Relaxed structures: Cu9Al4 with Pb on 8 of 16 Al sites

The cell and atoms relaxed within their starting symmetry. The learned potential PET-MAD chose the sites of any additives.

The crystal (Al8Cu36Pb8), relaxed in r2SCAN:
{"group": "Cm", "cell": {"a": 13.806, "b": 12.435, "c": 8.856, "beta": 91.32}, "sites": [["Al", "2a", 0.1803, 0, 0.1293], ["Al", "2a", 0.2278, 0, 0.5392], ["Al", "4b", 0.1231, 0.3263, 0.2123], ["Al", "4b", 0.1523, 0.3785, 0.7935], ["Al", "4b", 0.3344, 0.1159, 0.7898], ["Cu", "2a", 0.0642, 0, 0.6287], ["Cu", "2a", 0.0745, 0, 0.3433], ["Cu", "2a", 0.0835, 0.5, 0.5971], ["Cu", "2a", 0.1474, 0.5, 0.0307], ["Cu", "2a", 0.151, 0.5, 0.3339], ["Cu", "2a", 0.1863, 0, 0.8376], ["Cu", "2a", 0.3006, 0.5, 0.8548], ["Cu", "2a", 0.3325, 0, 0.3159], ["Cu", "2a", 0.338, 0, 0.0148], ["Cu", "2a", 0.4043, 0, 0.5864], ["Cu", "2a", 0.4905, 0, 0.8491], ["Cu", "2a", 0.497, 0, 0.1542], ["Cu", "4b", 0.0322, 0.3272, 0.9757], ["Cu", "4b", 0.0552, 0.1491, 0.1432], ["Cu", "4b", 0.1559, 0.3246, 0.507], ["Cu", "4b", 0.1692, 0.172, 0.6759], ["Cu", "4b", 0.1876, 0.1799, 0.962], ["Cu", "4b", 0.1911, 0.1541, 0.3381], ["Cu", "4b", 0.263, 0.3497, 0.0253], ["Cu", "4b", 0.2859, 0.3402, 0.3268], ["Cu", "4b", 0.3079, 0.3054, 0.7328], ["Cu", "4b", 0.3289, 0.1797, 0.5118], ["Cu", "4b", 0.4919, 0.172, 0.6792], ["Cu", "4b", 0.4931, 0.1046, 0.3967], ["Pb", "2a", 0.298, 0.5, 0.5518], ["Pb", "2a", 0.387, 0.5, 0.1609], ["Pb", "4b", 0.3736, 0.1913, 0.1585], ["Pb", "4b", 0.4856, 0.3678, 0.8495], ["Pb", "4b", 0.4877, 0.3261, 0.4582]]}
